Relaxed surfaces of MnZr3Se7 (P-3)

Miller indices refer to the conventional cell with roughly a = 10.0 Å, c = 6.2 Å. A slab's termination, or an adsorbate's site, needn't be the most stable one. Unless it was free, the lattice is the bulk crystal's, which may come from another functional.

A (01-12) slab (8 Mn, 56 Se and 24 Zr atoms, net moment 1.4 μB), relaxed in r2SCAN+rVV10 with the first 42 atoms held:
88
Lattice="10.0158 0 0 0 18.4191 0 0 0 28.9049" pbc="T T F"
Zr 2.148 9.999 11.743
Se 3.567 14.427 11.847
Se 4.273 4.416 12.081
Zr 5.72 8.832 12.163
Se 7.167 13.255 12.265
Se 7.856 3.235 12.476
Zr 9.303 7.658 12.578
Se 0.734 12.074 12.66
Se 1.441 2.063 12.894
Zr 2.86 6.491 12.999
Se 4.289 10.904 13.104
Se 5.008 0.913 13.33
Zr 6.443 5.329 13.413
Se 7.861 9.758 13.487
Se 8.596 18.18 13.742
Mn 0 4.16 13.828
Mn 5.008 13.37 13.828
Se 1.42 8.56 13.914
Zr 3.573 2.992 14.243
Se 2.154 16.982 14.17
Se 5.008 7.408 14.326
Se 5.726 15.835 14.552
Zr 7.155 1.83 14.658
Se 8.575 6.258 14.762
Se 9.281 14.665 14.996
Zr 0.712 0.663 15.078
Se 2.159 5.086 15.18
Se 2.848 13.485 15.391
Zr 4.296 17.907 15.493
Se 5.742 3.905 15.575
Se 6.449 12.313 15.809
Zr 7.868 16.741 15.913
Se 9.297 2.735 16.019
Se 0 11.162 16.245
Zr 1.435 15.579 16.328
Se 2.854 1.588 16.402
Mn 0 5.2 16.743
Se 3.588 10.01 16.657
Mn 5.008 14.41 16.743
Se 6.428 0.39 16.829
Se 7.162 8.812 17.085
Zr 8.581 13.241 17.158
Se 5.16 17.797 7.846
Se 8.687 16.15 8.012
Mn 5.063 11.606 8.449
Se 2.111 15.152 8.404
Se 5.685 13.947 8.634
Se 9.327 12.599 9.128
Zr 7.286 17.948 9.117
Se 2.829 11.427 9.46
Se 9.401 1.022 9.61
Zr 0.716 17.022 9.646
Zr 4.207 16.144 9.729
Se 6.47 10.23 9.906
Zr 7.87 14.543 10.113
Se 0.015 9.088 10.387
Zr 1.461 13.503 10.529
Se 2.779 18.042 10.677
Se 3.587 7.946 10.811
Mn 9.962 3.014 11.141
Mn 4.975 12.374 11.06
Se 7.157 6.747 11.238
Se 6.479 16.685 11.158
Zr 8.631 11.143 11.335
Se 0.702 5.516 11.56
Se 9.979 15.531 11.568
Se 0.007 17.684 17.224
Se 0.757 7.733 17.361
Zr 2.189 12.135 17.617
Se 3.567 16.502 17.604
Se 4.259 6.58 17.759
Se 7.17 15.325 18.022
Zr 5.714 10.914 18.058
Se 8.096 5.27 18.42
Zr 9.262 9.711 18.359
Se 0.729 14.166 18.495
Zr 2.84 8.72 18.79
Se 1.227 4.169 18.925
Se 4.31 12.985 18.899
Zr 6.512 7.19 19.291
Se 7.887 11.807 19.331
Mn 0.029 6.34 19.49
Zr 3.346 5.393 19.783
Se 1.392 10.655 19.759
Se 5.039 9.384 20.144
Se 8.646 8.137 20.543
Se 1.965 7.181 20.91
Se 5.532 5.454 21.038
